Relaxed structures from a DFT study of an adlayer of HCOO on Pt(111)

They can include metastable forms and reference structures, such as a clean host or a free molecule. Learned potentials proposed many of the starting structures, and made any amorphous part.

A slab (C12H12O24Pt76), relaxed in rev-vdW-DF2 with the first 38 atoms held:
124
Lattice="12.1874 0 0 -6.0937 10.5546 0 0 0 25" pbc="T T F"
Pt 0 0 6
Pt 4.811 0.555 6
Pt 9.622 1.111 6
Pt 2.245 1.667 6
Pt 7.056 2.222 6
Pt -0.321 2.777 6
Pt 4.49 3.333 6
Pt 9.301 3.889 6
Pt 1.924 4.444 6
Pt 6.735 5 6
Pt -0.641 5.555 6
Pt 4.169 6.111 6
Pt -3.207 6.666 6
Pt 1.604 7.222 6
Pt 6.414 7.777 6
Pt -0.962 8.333 6
Pt 3.849 8.888 6
Pt -3.528 9.444 6
Pt 1.283 9.999 6
Pt 3.207 0.37 8.283
Pt 8.018 0.926 8.283
Pt 0.641 1.481 8.283
Pt 5.452 2.037 8.283
Pt 10.263 2.592 8.283
Pt 2.886 3.148 8.283
Pt 7.697 3.703 8.283
Pt 0.321 4.259 8.283
Pt 5.132 4.814 8.283
Pt -2.245 5.37 8.283
Pt 2.566 5.925 8.283
Pt 7.377 6.481 8.283
Pt 0 7.036 8.283
Pt 4.811 7.592 8.283
Pt -2.566 8.147 8.283
Pt 2.245 8.703 8.283
Pt -5.132 9.258 8.283
Pt -0.321 9.814 8.283
Pt 4.49 10.369 8.283
Pt 1.636 0.129 10.529
Pt 11.245 1.274 10.509
Pt 8.641 2.428 10.548
Pt 1.279 2.935 10.532
Pt -1.274 4.086 10.522
Pt 3.54 4.639 10.525
Pt 8.312 5.186 10.502
Pt 0.998 5.729 10.515
Pt 5.744 6.301 10.541
Pt 2.888 10.222 10.528
Pt 6.404 0.749 10.619
Pt 3.839 1.823 10.568
Pt 6.07 3.511 10.604
Pt -1.569 6.866 10.56
Pt 3.199 7.429 10.583
Pt -4.144 7.939 10.579
Pt 0.646 8.532 10.579
Pt 5.462 9.057 10.587
Pt -1.901 9.615 10.631
Pt 9.631 1.164 12.775
Pt 2.235 1.58 12.787
Pt -0.325 2.778 12.777
Pt 4.461 3.324 12.824
Pt 9.279 3.909 12.751
Pt 1.952 4.394 12.762
Pt 6.687 5.014 12.819
Pt -0.577 5.563 12.776
Pt -3.18 6.626 12.791
Pt 1.592 7.237 12.835
Pt 6.4 7.771 12.849
Pt 3.829 8.935 12.837
Pt 1.298 10.027 12.841
Pt 6.108 10.517 12.802
Pt 4.863 0.536 12.94
Pt 7 2.264 12.942
Pt 4.141 6.186 12.891
Pt -3.49 9.336 12.922
Pt -0.96 8.314 12.974
O 9.841 1.334 14.841
O 1.897 1.533 14.843
O 9.368 4.114 14.812
O 2.051 4.158 14.825
O -0.277 5.483 14.825
O -2.978 6.367 14.836
O 0.135 0.073 14.862
O 4.43 0.732 14.906
O 7.459 2.267 14.897
O -0.568 2.76 14.861
O 4.175 3.332 14.869
O 6.698 5.26 14.894
O 4.011 5.96 14.942
O 1.466 6.95 14.905
O 6.467 7.533 14.926
O 3.666 9.174 14.89
O 1.539 9.994 14.881
O -0.779 8.638 15.023
O -3.592 9.528 14.953
C 1.05 0.779 15.394
C 10.675 2.1 15.392
C 3.105 3.752 15.396
C -2.821 5.234 15.382
C 0.67 6.096 15.401
C 2.609 9.631 15.43
C 6.596 6.389 15.451
C 6.997 2.858 15.991
H 5.95 3.191 15.975
C 3.919 6.623 16.076
H 4.267 7.665 16.084
H -3.408 7.801 16.075
C -3.605 8.876 16.092
C 4.806 0.727 16.156
C -0.791 8.24 16.267
H 1.072 0.755 16.497
H 10.581 2.184 16.49
H 3.077 3.74 16.498
H -2.701 5.232 16.478
H 0.803 5.889 16.473
H 2.623 9.709 16.532
H 6.628 6.374 16.558
O 5.89 0.61 16.695
H 3.878 0.843 16.771
O -1.186 7.215 16.805
O 7.748 2.998 16.945
H -0.341 9.055 16.883
O 3.517 6.05 17.085
O -3.786 9.506 17.133

A slab (C14H14O28Pt76), relaxed in rev-vdW-DF2 with the first 38 atoms held:
132
Lattice="12.1874 0 0 -6.0937 10.5546 0 0 0 25" pbc="T T F"
Pt 0 0 6
Pt 4.811 0.555 6
Pt 9.622 1.111 6
Pt 2.245 1.667 6
Pt 7.056 2.222 6
Pt -0.321 2.777 6
Pt 4.49 3.333 6
Pt 9.301 3.889 6
Pt 1.924 4.444 6
Pt 6.735 5 6
Pt -0.641 5.555 6
Pt 4.169 6.111 6
Pt -3.207 6.666 6
Pt 1.604 7.222 6
Pt 6.414 7.777 6
Pt -0.962 8.333 6
Pt 3.849 8.888 6
Pt -3.528 9.444 6
Pt 1.283 9.999 6
Pt 3.207 0.37 8.283
Pt 8.018 0.926 8.283
Pt 0.641 1.481 8.283
Pt 5.452 2.037 8.283
Pt 10.263 2.592 8.283
Pt 2.886 3.148 8.283
Pt 7.697 3.703 8.283
Pt 0.321 4.259 8.283
Pt 5.132 4.814 8.283
Pt -2.245 5.37 8.283
Pt 2.566 5.925 8.283
Pt 7.377 6.481 8.283
Pt 0 7.036 8.283
Pt 4.811 7.592 8.283
Pt -2.566 8.147 8.283
Pt 2.245 8.703 8.283
Pt -5.132 9.258 8.283
Pt -0.321 9.814 8.283
Pt 4.49 10.369 8.283
Pt 1.636 0.165 10.493
Pt 11.241 1.314 10.539
Pt 8.662 2.382 10.517
Pt 3.206 7.421 10.519
Pt -4.194 7.944 10.514
Pt 5.454 9.075 10.536
Pt 2.848 10.182 10.522
Pt 6.396 0.754 10.578
Pt 3.857 1.864 10.575
Pt 1.29 2.983 10.587
Pt 6.083 3.544 10.571
Pt -1.286 4.062 10.579
Pt 3.509 4.63 10.604
Pt 8.339 5.187 10.563
Pt 0.945 5.724 10.596
Pt 5.759 6.287 10.594
Pt -1.591 6.844 10.556
Pt 0.634 8.525 10.563
Pt -1.892 9.627 10.563
Pt 0.015 0.005 12.724
Pt -3.491 9.399 12.723
Pt 9.609 1.093 12.78
Pt 2.215 1.651 12.759
Pt 6.992 2.24 12.776
Pt 9.236 3.862 12.788
Pt 4.093 6.133 12.836
Pt -3.214 6.673 12.777
Pt 1.61 7.239 12.811
Pt 3.813 8.932 12.771
Pt 4.768 0.601 12.908
Pt -0.396 2.814 12.915
Pt 4.466 3.432 12.903
Pt 6.751 5.052 12.93
Pt -0.608 5.543 12.893
Pt 6.318 7.756 12.866
Pt -0.877 8.284 12.868
Pt 1.216 10.054 12.915
Pt 1.906 4.38 12.988
H 2.074 7.175 14.608
O 2.113 1.294 14.741
O 0.241 0.021 14.755
O 9.8 0.866 14.85
O 7.173 2.243 14.807
O 9.012 3.56 14.825
O -1.229 5.291 14.794
O -3.248 6.962 14.801
O -3.442 9.225 14.756
O 3.991 9.166 14.822
O 4.773 0.203 14.893
O -0.162 2.624 14.934
O 4.633 3.071 14.86
O 3.952 6.316 14.864
O 6.484 7.978 14.877
O -1.002 8.227 14.889
O 1.75 4.681 15.038
O 6.582 5.173 14.962
O 1.434 9.914 14.95
C 1.2 0.627 15.314
C -3.318 8.109 15.338
C 8.12 2.851 15.371
C 2.916 6.832 15.422
C 3.953 10.299 15.389
H 0.872 7.953 15.742
C -0.183 8.186 15.922
C 4.151 0.65 15.968
H 3.814 1.699 15.959
C 4.895 3.713 16.004
H 8.4 5.273 16.03
C -0.834 5.614 16.005
C -0.855 2.633 16.07
H -1.72 3.297 16.131
H 4.587 4.764 16.078
C 7.312 5.416 16.064
H 0.185 6.013 16.108
C 5.909 8.038 16.079
C 1.2 10.54 16.112
H 6.467 0.696 16.173
C 1.91 4.121 16.226
H 5.074 7.362 16.29
H 1.263 0.544 16.41
H -3.282 8.141 16.442
H 8.153 2.771 16.475
H 4.154 10.31 16.472
O 2.408 3.08 16.589
O 2.69 7.039 16.586
O 5.404 3.087 16.915
O 6.39 8.78 16.918
O -0.45 1.975 17.017
H 1.512 4.825 16.996
O -1.578 5.416 16.952
O -0.616 8.379 17.045
O -2.12 10.511 16.956
O 6.724 5.742 17.078
O 1.916 10.266 17.059

A slab (C14H14O28Pt76), relaxed in rev-vdW-DF2 with the first 38 atoms held:
132
Lattice="12.1874 0 0 -6.0937 10.5546 0 0 0 25" pbc="T T F"
Pt 0 0 6
Pt 4.811 0.555 6
Pt 9.622 1.111 6
Pt 2.245 1.667 6
Pt 7.056 2.222 6
Pt -0.321 2.777 6
Pt 4.49 3.333 6
Pt 9.301 3.889 6
Pt 1.924 4.444 6
Pt 6.735 5 6
Pt -0.641 5.555 6
Pt 4.169 6.111 6
Pt -3.207 6.666 6
Pt 1.604 7.222 6
Pt 6.414 7.777 6
Pt -0.962 8.333 6
Pt 3.849 8.888 6
Pt -3.528 9.444 6
Pt 1.283 9.999 6
Pt 3.207 0.37 8.283
Pt 8.018 0.926 8.283
Pt 0.641 1.481 8.283
Pt 5.452 2.037 8.283
Pt 10.263 2.592 8.283
Pt 2.886 3.148 8.283
Pt 7.697 3.703 8.283
Pt 0.321 4.259 8.283
Pt 5.132 4.814 8.283
Pt -2.245 5.37 8.283
Pt 2.566 5.925 8.283
Pt 7.377 6.481 8.283
Pt 0 7.036 8.283
Pt 4.811 7.592 8.283
Pt -2.566 8.147 8.283
Pt 2.245 8.703 8.283
Pt -5.132 9.258 8.283
Pt -0.321 9.814 8.283
Pt 4.49 10.369 8.283
Pt 1.633 0.204 10.494
Pt 6.416 0.753 10.479
Pt 3.857 1.945 10.537
Pt 8.704 2.397 10.549
Pt 1.292 3.017 10.515
Pt -1.599 6.841 10.55
Pt 3.227 7.355 10.535
Pt -1.9 9.656 10.543
Pt 2.908 10.174 10.546
Pt 11.255 1.258 10.567
Pt 6.073 3.544 10.62
Pt -1.262 4.066 10.609
Pt 8.342 5.132 10.556
Pt 0.986 5.736 10.599
Pt 5.782 6.27 10.559
Pt -4.175 7.948 10.557
Pt 0.658 8.505 10.55
Pt 5.447 9.039 10.577
Pt 3.527 4.601 10.688
Pt 4.794 0.69 12.697
Pt 2.229 1.703 12.689
Pt 7.119 2.183 12.716
Pt -3.455 9.407 12.742
Pt 1.257 10.007 12.745
Pt -0.271 2.742 12.797
Pt -3.161 6.59 12.763
Pt 1.623 7.141 12.82
Pt -0.956 8.289 12.813
Pt 3.866 8.796 12.818
Pt -5.998 10.398 12.816
Pt 9.772 0.951 12.872
Pt 9.398 3.749 12.908
Pt 6.684 4.832 12.871
Pt -0.576 5.478 12.884
Pt 4.252 6.09 12.88
Pt 6.502 7.67 12.895
Pt 2.208 4.397 13.043
O 4.573 1.677 14.553
O 2.063 1.842 14.735
O 7.157 2.038 14.733
Pt 4.375 3.71 14.709
O -0.133 2.446 14.831
O -0.714 5.972 14.828
O -3.326 6.485 14.776
O -0.773 8.712 14.759
O -3.369 9.636 14.772
O 1.171 10.325 14.796
O 9.605 1.014 14.894
O 9.155 3.836 14.943
O 6.96 5.232 14.868
O 1.62 7.445 14.851
O 5.95 7.823 14.913
O 3.459 8.77 14.853
O -5.518 10.338 14.887
O 1.654 4.309 15.102
O 4.113 5.655 15.096
C 7.271 0.925 15.322
C 1.026 2.271 15.336
C 7.993 5.768 15.362
C 2.446 8.235 15.395
C -4.378 10.095 15.381
H -1.156 10.502 15.544
C 4.438 0.911 15.69
H -0.697 4.133 15.731
H 5.002 10.399 15.731
C 10.136 0.329 15.907
C -0.967 5.185 15.864
C -1.225 8.299 15.95
H -2.105 7.649 15.977
C 9.326 3.246 16.134
C 6.352 8.079 16.134
H 10.269 2.714 16.304
O 5.602 3.355 16.303
C 1.708 4.885 16.311
C 4.571 6.102 16.309
H 7.331 0.961 16.424
H 1.093 2.319 16.438
H 2.141 5.886 16.383
H 2.257 8.485 16.45
H 8.119 5.673 16.453
H -4.235 10.291 16.455
H 5.548 5.694 16.594
O 3.861 1.273 16.679
O 7.451 7.94 16.653
H 5.499 8.461 16.736
O -1.427 5.65 16.891
O -0.653 8.741 16.93
O 9.568 0.352 16.988
O 8.493 3.41 17.003
O 3.925 6.882 16.963
O 1.236 4.292 17.264
C 5.104 3.506 17.511
O 4.037 4.015 17.808
H 5.829 3.13 18.266

A slab (C14H14O28Pt76), relaxed in rev-vdW-DF2 with the first 38 atoms held:
132
Lattice="12.1874 0 0 -6.0937 10.5546 0 0 0 25" pbc="T T F"
Pt 0 0 6
Pt 4.811 0.555 6
Pt 9.622 1.111 6
Pt 2.245 1.667 6
Pt 7.056 2.222 6
Pt -0.321 2.777 6
Pt 4.49 3.333 6
Pt 9.301 3.889 6
Pt 1.924 4.444 6
Pt 6.735 5 6
Pt -0.641 5.555 6
Pt 4.169 6.111 6
Pt -3.207 6.666 6
Pt 1.604 7.222 6
Pt 6.414 7.777 6
Pt -0.962 8.333 6
Pt 3.849 8.888 6
Pt -3.528 9.444 6
Pt 1.283 9.999 6
Pt 3.207 0.37 8.283
Pt 8.018 0.926 8.283
Pt 0.641 1.481 8.283
Pt 5.452 2.037 8.283
Pt 10.263 2.592 8.283
Pt 2.886 3.148 8.283
Pt 7.697 3.703 8.283
Pt 0.321 4.259 8.283
Pt 5.132 4.814 8.283
Pt -2.245 5.37 8.283
Pt 2.566 5.925 8.283
Pt 7.377 6.481 8.283
Pt 0 7.036 8.283
Pt 4.811 7.592 8.283
Pt -2.566 8.147 8.283
Pt 2.245 8.703 8.283
Pt -5.132 9.258 8.283
Pt -0.321 9.814 8.283
Pt 4.49 10.369 8.283
Pt 1.639 0.157 10.496
Pt 11.241 1.312 10.54
Pt 8.66 2.387 10.516
Pt 3.204 7.425 10.518
Pt -4.193 7.948 10.518
Pt 5.454 9.074 10.531
Pt 2.848 10.185 10.517
Pt 6.404 0.758 10.592
Pt 3.861 1.856 10.572
Pt 1.289 2.975 10.581
Pt 6.08 3.545 10.576
Pt -1.287 4.063 10.571
Pt 3.513 4.628 10.604
Pt 8.331 5.19 10.558
Pt 0.949 5.717 10.586
Pt 5.756 6.287 10.596
Pt -1.59 6.85 10.564
Pt 0.626 8.523 10.556
Pt -1.889 9.627 10.576
Pt 2.22 1.636 12.75
Pt -6.077 10.554 12.721
Pt 9.598 1.103 12.775
Pt 6.99 2.247 12.793
Pt 9.232 3.878 12.776
Pt 4.078 6.13 12.836
Pt -3.222 6.674 12.767
Pt 1.592 7.21 12.79
Pt 3.813 8.932 12.765
Pt -3.476 9.393 12.753
Pt 4.773 0.568 12.922
Pt -0.4 2.809 12.909
Pt 4.453 3.399 12.903
Pt 6.722 5.055 12.944
Pt -0.644 5.551 12.874
Pt 6.315 7.76 12.861
Pt -0.865 8.304 12.912
Pt 1.24 10.048 12.901
Pt 1.897 4.363 12.977
H 2.024 7.243 14.63
O 2.111 1.298 14.73
O 0.248 0.012 14.751
O 9.768 0.883 14.846
O 7.19 2.354 14.823
O 9.045 3.652 14.801
O -1.105 5.281 14.81
O 3.916 6.391 14.848
O -3.279 6.912 14.772
O -3.411 9.199 14.793
O 4.018 9.196 14.819
O 4.983 0.308 14.91
O -0.201 2.603 14.933
O 4.617 3.013 14.861
O 6.496 7.982 14.875
O -1.023 8.191 14.944
O 1.453 9.706 14.895
O 1.866 4.595 15.048
O 6.508 5.197 15.01
C 1.196 0.637 15.306
C -3.331 8.049 15.333
C 8.156 2.96 15.368
C 2.86 6.884 15.408
C 3.976 10.327 15.382
H 0.479 6.24 15.683
H 4.314 4.757 15.928
C -0.399 5.61 15.866
H 6.875 0.8 15.98
H 3.567 1.397 16.011
C 4.748 3.749 15.958
C 1.341 10.42 16.019
C 4.416 0.71 16.053
C -0.899 2.639 16.067
C 5.927 8.047 16.069
C -0.444 8.187 16.144
H -1.664 3.419 16.16
C 7.011 5.413 16.219
H 5.012 7.466 16.242
H 0.651 8.198 16.216
C 1.957 4.065 16.262
H 1.245 0.578 16.404
H -3.316 8.032 16.436
H 8.211 2.89 16.468
H 4.192 10.352 16.462
O 2.655 7.041 16.585
O 2.222 2.959 16.669
O 8.127 5.339 16.681
O 5.292 3.264 16.934
H 6.163 5.662 16.9
O -0.605 1.885 16.981
H 1.76 4.882 16.998
O -0.709 5.206 16.974
O 6.478 8.68 16.957
O 1.869 9.981 17.027
O 4.881 0.278 17.092
O -1.164 8.125 17.124

A slab (C14H14O28Pt76), relaxed in rev-vdW-DF2 with the first 38 atoms held:
132
Lattice="12.1874 0 0 -6.0937 10.5546 0 0 0 25" pbc="T T F"
Pt 0 0 6
Pt 4.811 0.555 6
Pt 9.622 1.111 6
Pt 2.245 1.667 6
Pt 7.056 2.222 6
Pt -0.321 2.777 6
Pt 4.49 3.333 6
Pt 9.301 3.889 6
Pt 1.924 4.444 6
Pt 6.735 5 6
Pt -0.641 5.555 6
Pt 4.169 6.111 6
Pt -3.207 6.666 6
Pt 1.604 7.222 6
Pt 6.414 7.777 6
Pt -0.962 8.333 6
Pt 3.849 8.888 6
Pt -3.528 9.444 6
Pt 1.283 9.999 6
Pt 3.207 0.37 8.283
Pt 8.018 0.926 8.283
Pt 0.641 1.481 8.283
Pt 5.452 2.037 8.283
Pt 10.263 2.592 8.283
Pt 2.886 3.148 8.283
Pt 7.697 3.703 8.283
Pt 0.321 4.259 8.283
Pt 5.132 4.814 8.283
Pt -2.245 5.37 8.283
Pt 2.566 5.925 8.283
Pt 7.377 6.481 8.283
Pt 0 7.036 8.283
Pt 4.811 7.592 8.283
Pt -2.566 8.147 8.283
Pt 2.245 8.703 8.283
Pt -5.132 9.258 8.283
Pt -0.321 9.814 8.283
Pt 4.49 10.369 8.283
Pt 1.621 0.166 10.527
Pt 1.285 2.931 10.521
Pt 3.566 4.615 10.544
Pt 0.934 5.722 10.478
Pt -1.626 6.83 10.521
Pt 3.234 7.429 10.505
Pt -4.194 7.943 10.539
Pt 0.633 8.54 10.474
Pt -1.92 9.649 10.514
Pt 2.867 10.197 10.535
Pt 6.423 0.762 10.633
Pt 11.224 1.326 10.586
Pt 3.867 1.843 10.604
Pt 8.666 2.402 10.568
Pt 6.104 3.517 10.61
Pt -1.313 4.085 10.619
Pt 8.32 5.189 10.638
Pt 5.77 6.296 10.611
Pt 5.468 9.095 10.57
Pt 1.89 4.461 12.719
Pt 1.56 7.217 12.67
Pt -0.944 8.321 12.726
Pt -3.492 9.436 12.75
Pt 0.025 0.016 12.81
Pt 9.61 1.089 12.849
Pt 2.229 1.687 12.825
Pt 4.072 6.136 12.832
Pt 3.826 8.911 12.789
Pt 4.803 0.588 12.937
Pt 7.032 2.239 12.898
Pt -0.342 2.815 12.892
Pt 4.434 3.388 12.928
Pt 9.278 3.881 12.916
Pt 6.717 5.042 12.949
Pt -0.663 5.575 12.899
Pt -3.206 6.671 12.854
Pt 6.343 7.745 12.902
Pt 1.237 9.982 12.887
H -0.791 8.365 14.272
H 1.931 7.097 14.736
O 0.083 3.267 14.836
O -3.402 9.275 14.798
O 1.277 9.282 14.826
O 4.953 0.038 14.898
O 0.23 0.15 14.879
O 9.664 0.749 14.948
O 2.115 1.425 14.886
O 4.349 2.922 14.896
O 6.317 4.926 14.927
O 3.792 6.196 14.856
O -2.999 7.04 14.9
O 6.567 7.935 14.917
O 3.964 9.07 14.864
O 7.285 2.292 14.97
O 9.12 3.654 14.999
O -0.14 5.986 14.991
C 1.216 0.726 15.434
C 2.682 6.59 15.416
C -3.239 8.184 15.407
C 8.233 2.912 15.528
C 3.854 10.176 15.458
H 10.881 2.103 15.817
H 7.958 5.802 15.843
C -0.552 2.893 15.935
H 7.069 0.432 15.967
C 4.1 3.591 16.003
H 4.131 4.689 15.954
C 7.005 5.281 16.005
C 1.187 9.908 15.996
C 4.439 0.276 16.091
C -0.694 5.953 16.114
C 5.913 7.906 16.077
H 5.056 7.227 16.165
H 4.034 1.291 16.301
H -1.713 5.581 16.269
H 1.273 0.631 16.534
H -3.256 8.235 16.509
H 8.279 2.828 16.629
O 2.451 6.441 16.605
H 3.992 10.147 16.554
O 3.86 2.992 17.044
O -0.261 3.403 17.006
H 0.877 6.609 17.005
O 6.347 8.575 17.002
O 1.384 9.272 17.017
O -1.607 9.97 16.958
O 6.562 4.989 17.103
O -0.109 6.396 17.177
O -2.708 7.331 18.453
O 1.653 1.529 18.603
C 1.734 2.628 19.004
C -1.895 7.826 19.14
O 1.809 3.711 19.427
O -1.095 8.309 19.834
